Relaxed point defects in YZr5N4 (C2/m)

Each is one defect in a periodic cell, named by the atoms that it adds and removes. Nearby atoms may have rearranged, and its site needn't be the most stable one. Unless it was free, the lattice is the bulk crystal's, which may come from another functional.

One interstitial He atom (HeN20Y5Zr25), relaxed in r2SCAN with the lattice free:
51
Lattice="-7.0698 -4.9826 -0.0236 1.6503 -6.6442 -6.4853 -3.3022 -3.318 12.966" pbc="T T T"
Zr -0.944 -8.319 -5.498
N -5.828 -9.975 -4.834
Zr -3.647 -9.975 -4.502
Zr -6.242 -11.616 -3.258
Zr 0.811 -3.333 -3.236
Zr -1.871 -4.981 -2.061
Zr -1.807 -8.213 -2.045
N 0.358 -4.974 -1.707
Zr -4.533 -9.959 -0.957
Zr -4.504 -6.645 -0.997
N -2.278 -6.63 -0.558
N -2.296 -3.322 -0.559
Y -7.066 -11.611 0.002
Y -0.01 -3.317 0.012
N -4.816 -4.981 0.512
N -4.785 -11.63 0.561
N -4.79 -8.292 0.552
Zr -2.579 -8.296 0.974
Zr -2.594 -4.973 0.979
N -7.448 -13.286 1.7
N -7.443 -9.959 1.711
N -7.453 -6.639 1.705
Zr -5.197 -9.958 2.045
Zr -5.19 -6.623 2.051
Zr -7.873 -8.298 3.216
Zr -0.831 -6.646 3.241
He -4.182 -3.31 3.554
Zr -3.531 -8.303 4.414
Zr -3.474 -5.06 4.431
N -1.284 -8.315 4.76
N -1.251 -4.983 4.776
N -1.245 -1.652 4.79
Zr -6.154 -9.97 5.496
Zr -6.15 -6.639 5.502
N -3.947 -9.967 5.904
N -3.938 -6.659 5.919
N -3.941 -3.318 5.872
Y -1.663 -6.645 6.475
Y -1.658 -3.319 6.489
N -6.458 -11.628 7.006
N -6.454 -8.31 7.034
Zr -4.238 -8.309 7.453
Zr -4.226 -4.982 7.454
N -9.106 -9.969 8.181
Zr -6.853 -9.983 8.537
Zr -6.846 -6.648 8.535
Zr -2.497 -3.326 9.713
Zr -5.192 -4.99 10.906
N -2.94 -4.985 11.242
Zr -7.813 -6.648 11.95
Y -3.327 -3.339 12.949

One interstitial C atom (CN32Y8Zr40), relaxed in r2SCAN with the lattice free:
81
Lattice="1.6513 -6.6263 -6.4676 -1.6513 -6.6263 6.4676 -14.1351 0 -0.0417" pbc="T T T"
N -10.222 -6.63 -5.95
Zr -7.986 -6.63 -5.542
N 1.223 -8.28 -4.795
N -5.784 -6.63 -4.783
N 1.223 -4.979 -4.795
Zr -10.676 -8.219 -4.395
Zr -3.54 -6.63 -4.443
Zr -10.676 -5.04 -4.395
Zr -6.246 -8.284 -3.272
Zr -13.26 -6.63 -3.289
Zr -6.246 -4.975 -3.272
C -11.108 -6.63 -2.758
Zr -8.919 -9.966 -2.093
Zr -1.9 -8.293 -2.082
Zr -8.922 -6.63 -2.095
Zr -1.9 -4.966 -2.082
Zr -8.919 -3.293 -2.093
N 0.337 -8.277 -1.756
N 0.337 -4.982 -1.756
N -6.681 -9.944 -1.741
N -6.64 -6.63 -1.74
N -6.681 -3.315 -1.741
Zr -11.537 -8.219 -1.105
Zr -11.537 -5.04 -1.105
Zr -11.562 -11.583 -1.019
Zr -4.496 -9.943 -1.01
Zr -4.488 -6.63 -1.001
Zr -4.496 -3.316 -1.01
Zr -11.562 -1.676 -1.019
N -9.354 -11.603 -0.596
N -2.278 -9.944 -0.581
N -9.328 -8.289 -0.592
N -2.274 -6.63 -0.588
N -9.328 -4.97 -0.592
N -2.278 -3.315 -0.581
N -9.354 -1.656 -0.596
Y -7.072 -11.6 -0.029
Y 0.007 -9.935 -0.024
Y -7.057 -8.289 -0.025
Y -0.008 -6.63 -0.008
Y -7.057 -4.97 -0.025
Y 0.007 -3.324 -0.024
Y -7.072 -1.659 -0.029
N -4.798 -11.602 0.525
N -11.848 -9.951 0.525
N -4.789 -8.285 0.534
N -11.851 -6.63 0.483
N -4.789 -4.974 0.534
N -11.848 -3.308 0.525
N -4.798 -1.657 0.525
Zr -2.587 -11.592 0.944
Zr -9.656 -9.941 0.935
Zr -9.656 -3.318 0.935
Zr -2.587 -1.667 0.944
Zr -2.582 -8.289 0.956
Zr -9.635 -6.63 0.955
Zr -2.582 -4.97 0.956
N -7.444 -9.943 1.686
N -14.51 -8.291 1.655
N -7.433 -6.63 1.682
N -14.51 -4.968 1.655
N -7.444 -3.316 1.686
Zr -5.178 -9.949 2.039
Zr -12.25 -8.3 1.999
Zr -5.182 -6.63 2.034
Zr -12.25 -4.959 1.999
Zr -5.178 -3.31 2.039
Zr -0.842 -9.91 3.215
Zr -7.903 -8.291 3.195
Zr -0.824 -6.63 3.215
Zr -7.903 -4.968 3.195
Zr -0.842 -3.349 3.215
Zr -3.549 -8.291 4.375
Zr -10.596 -6.63 4.364
Zr -3.549 -4.968 4.375
N -1.281 -8.29 4.731
N -8.341 -6.63 4.715
N -1.281 -4.969 4.731
Zr -6.154 -6.63 5.453
N -3.943 -6.63 5.878
Y -1.664 -6.63 6.418

One interstitial Al atom (AlN32Y8Zr40), relaxed in r2SCAN with the lattice free:
81
Lattice="1.6534 -6.6432 -6.5193 -1.6534 -6.6432 6.5193 -14.1802 0 -0.0493" pbc="T T T"
N -10.295 -6.656 -6.055
Zr -8.022 -6.657 -5.628
N -12.924 -8.307 -4.854
N -5.724 -6.649 -4.782
N 1.131 -4.984 -4.844
Zr -10.905 -4.984 -4.592
Zr -10.674 -8.278 -4.492
Zr -3.503 -6.653 -4.468
Al -8.56 -4.984 -3.782
Zr -6.259 -8.304 -3.269
Zr 0.755 -6.645 -3.273
Zr -6.105 -4.984 -3.235
Zr -8.954 -9.964 -2.114
Zr -1.906 -8.293 -2.087
Zr -1.901 -4.984 -2.066
Zr -8.908 -6.699 -1.987
Zr -8.908 -3.269 -1.987
N -6.701 -9.961 -1.742
N 0.373 -8.3 -1.746
N -6.628 -6.661 -1.677
N 0.348 -4.984 -1.732
N -6.628 -3.306 -1.677
Zr -11.624 -11.627 -1.054
Zr -4.509 -9.965 -1.005
Zr -11.606 -8.303 -1.024
Zr -4.49 -6.653 -0.957
Zr -11.6 -4.984 -1.049
Zr -4.49 -3.315 -0.957
Zr -11.606 -1.664 -1.024
N -9.382 -11.627 -0.633
N -2.305 -9.965 -0.595
N -9.384 -8.311 -0.582
N -2.276 -6.642 -0.567
N -2.276 -3.325 -0.567
N -9.384 -1.656 -0.582
N -9.366 -4.984 -0.528
Y -0.043 -9.945 -0.051
Y -7.084 -11.627 -0.021
Y -7.075 -8.319 0.015
Y 0.001 -6.64 -0.009
Y -7.071 -4.984 0.033
Y 0.001 -3.327 -0.009
Y -7.075 -1.648 0.015
N -4.816 -11.627 0.547
N -11.949 -9.954 0.464
N -11.9 -6.644 0.528
N -11.9 -3.323 0.528
N -4.795 -8.305 0.563
N -4.789 -4.984 0.569
N -4.795 -1.662 0.563
Zr -2.608 -11.627 0.937
Zr -9.675 -9.953 0.891
Zr -2.579 -8.299 0.967
Zr -9.68 -6.651 0.989
Zr -2.572 -4.984 0.989
Zr -9.68 -3.316 0.989
Zr -2.579 -1.668 0.967
N -7.378 -9.962 1.738
N -14.578 -8.303 1.665
N -7.456 -6.656 1.738
N -14.557 -4.984 1.675
N -7.456 -3.311 1.738
Zr -12.327 -8.332 2.027
Zr -12.307 -4.984 2.015
Zr -5.157 -9.957 2.051
Zr -5.186 -6.642 2.077
Zr -5.186 -3.325 2.077
Zr -0.898 -9.965 3.246
Zr -0.829 -6.652 3.249
Zr -0.829 -3.315 3.249
Zr -7.912 -8.307 3.25
Zr -7.91 -4.984 3.251
Zr -3.56 -8.317 4.432
Zr -10.607 -6.646 4.405
Zr -3.558 -4.984 4.417
N -1.281 -8.31 4.773
N -8.355 -6.65 4.778
N -1.296 -4.984 4.765
Zr -6.162 -6.646 5.515
N -3.958 -6.645 5.924
Y -1.696 -6.665 6.468

One interstitial F atom (FN32Y8Zr40), relaxed in r2SCAN with the lattice free:
81
Lattice="1.6721 -6.635 -6.4837 -1.6721 -6.635 6.4837 -14.1002 0 0.0129" pbc="T T T"
Y 1.656 -6.637 -6.466
N -10.167 -6.637 -5.888
Zr -7.954 -6.637 -5.47
N -12.796 -8.279 -4.704
N -5.747 -6.637 -4.742
N -12.796 -4.996 -4.704
Zr -10.529 -8.339 -4.416
Zr -3.486 -6.637 -4.402
Zr -10.529 -4.936 -4.416
Zr 0.53 -6.637 -3.304
Zr -6.2 -8.303 -3.234
Zr -6.2 -4.972 -3.234
Zr 0.779 -3.325 -3.248
F -11.239 -6.637 -2.654
Zr -8.928 -9.953 -2.057
Zr -8.928 -3.322 -2.057
Zr -1.914 -8.29 -2.048
Zr -8.819 -6.637 -2.039
Zr -1.914 -4.985 -2.048
N -6.677 -9.957 -1.71
N 0.386 -8.285 -1.705
N -6.681 -6.637 -1.692
N 0.386 -4.99 -1.705
N -6.677 -3.318 -1.71
Zr -11.539 -11.617 -0.961
Zr -4.494 -9.954 -0.97
Zr -4.5 -6.637 -0.96
Zr -4.494 -3.321 -0.97
Zr -11.539 -1.658 -0.961
Zr -11.549 -8.341 -0.938
Zr -11.549 -4.934 -0.938
N -9.325 -11.617 -0.55
N -2.286 -9.953 -0.561
N -9.329 -8.279 -0.56
N -9.329 -4.995 -0.56
N -2.286 -3.322 -0.561
N -9.325 -1.658 -0.55
N -2.295 -6.637 -0.54
Y -7.055 -11.619 0.013
Y -0.023 -9.957 0.008
Y -7.055 -8.306 0.025
Y -0.02 -6.637 0.011
Y -7.055 -4.969 0.025
Y -0.023 -3.318 0.008
Y -7.055 -1.656 0.013
N -11.83 -6.637 0.545
N -4.784 -11.616 0.581
N -11.841 -9.954 0.571
N -4.785 -8.297 0.586
N -4.785 -4.978 0.586
N -11.841 -3.321 0.571
N -4.784 -1.659 0.581
Zr -2.589 -11.612 0.967
Zr -9.616 -9.959 0.992
Zr -2.577 -8.295 0.992
Zr -9.628 -6.637 0.991
Zr -2.577 -4.98 0.992
Zr -9.616 -3.316 0.992
Zr -2.589 -1.663 0.967
N -7.425 -9.954 1.738
N -7.433 -6.637 1.74
N -7.425 -3.321 1.738
N -14.477 -8.3 1.752
N -14.477 -4.975 1.752
Zr -5.177 -9.951 2.073
Zr -12.228 -8.294 2.084
Zr -5.19 -6.637 2.08
Zr -12.228 -4.981 2.084
Zr -5.177 -3.324 2.073
Zr -0.894 -3.315 3.236
Zr -7.901 -8.295 3.254
Zr -0.845 -6.637 3.251
Zr -7.901 -4.98 3.254
Zr -3.56 -8.295 4.43
Zr -10.618 -6.637 4.441
Zr -3.56 -4.98 4.43
N -1.301 -8.296 4.77
N -8.365 -6.637 4.773
N -1.301 -4.979 4.77
Zr -6.166 -6.637 5.501
N -3.956 -6.637 5.912

One interstitial B atom (BN32Y8Zr40), relaxed in r2SCAN with the lattice free:
81
Lattice="1.6533 -6.6314 -6.4793 -1.6533 -6.6314 6.4793 -14.1444 0 -0.0399" pbc="T T T"
N -10.235 -6.634 -5.944
Zr -7.996 -6.634 -5.526
N 1.204 -8.294 -4.791
N -5.794 -6.634 -4.768
N 1.204 -4.973 -4.791
Zr -10.693 -8.244 -4.41
Zr -3.548 -6.634 -4.431
Zr -10.693 -5.023 -4.41
Zr -6.246 -8.288 -3.249
Zr 0.82 -6.634 -3.241
Zr -6.246 -4.979 -3.249
B -11.11 -6.634 -2.743
Zr -8.933 -9.967 -2.065
Zr -1.918 -8.298 -2.055
Zr -1.918 -4.969 -2.055
Zr -8.933 -3.301 -2.065
Zr -8.898 -6.634 -2.049
N -6.697 -9.95 -1.719
N 0.312 -8.288 -1.736
N -6.635 -6.634 -1.712
N 0.312 -4.98 -1.736
N -6.697 -3.317 -1.719
Zr -11.561 -8.238 -1.053
Zr -11.561 -5.029 -1.053
Zr -11.579 -11.594 -1.001
Zr -4.511 -9.951 -0.984
Zr -4.498 -6.634 -0.971
Zr -4.511 -3.317 -0.984
Zr -11.579 -1.673 -1.001
N -9.369 -11.608 -0.571
N -2.293 -9.951 -0.561
N -9.338 -8.299 -0.56
N -2.285 -6.634 -0.564
N -9.338 -4.968 -0.56
N -2.293 -3.317 -0.561
N -9.369 -1.66 -0.571
Y -7.086 -11.609 -0.004
Y -0.006 -9.941 -0.004
Y -7.066 -8.297 0.008
Y -0.018 -6.634 0.014
Y -7.066 -4.97 0.008
Y -0.006 -3.327 -0.004
Y -7.086 -1.659 -0.004
N -11.865 -9.956 0.549
N -11.871 -6.634 0.524
N -11.865 -3.312 0.549
N -4.812 -11.608 0.551
N -4.798 -8.291 0.564
N -4.798 -4.976 0.564
N -4.812 -1.659 0.551
Zr -2.6 -11.601 0.961
Zr -9.67 -9.947 0.964
Zr -2.592 -8.294 0.985
Zr -9.648 -6.634 0.986
Zr -2.592 -4.974 0.985
Zr -9.67 -3.321 0.964
Zr -2.6 -1.667 0.961
N -7.458 -9.951 1.717
N -14.53 -8.297 1.686
N -7.447 -6.634 1.713
N -14.53 -4.97 1.686
N -7.458 -3.317 1.717
Zr -12.272 -8.302 2.03
Zr -12.272 -4.966 2.03
Zr -5.193 -9.956 2.063
Zr -5.195 -6.634 2.064
Zr -5.193 -3.312 2.063
Zr -0.851 -9.93 3.243
Zr -7.914 -8.296 3.23
Zr -0.838 -6.634 3.242
Zr -7.914 -4.972 3.23
Zr -0.851 -3.338 3.243
Zr -3.561 -8.296 4.406
Zr -10.614 -6.634 4.4
Zr -3.561 -4.972 4.406
N -8.357 -6.634 4.748
N -1.292 -8.298 4.759
N -1.292 -4.969 4.759
Zr -6.171 -6.634 5.486
N -3.957 -6.634 5.909
Y -1.677 -6.634 6.451
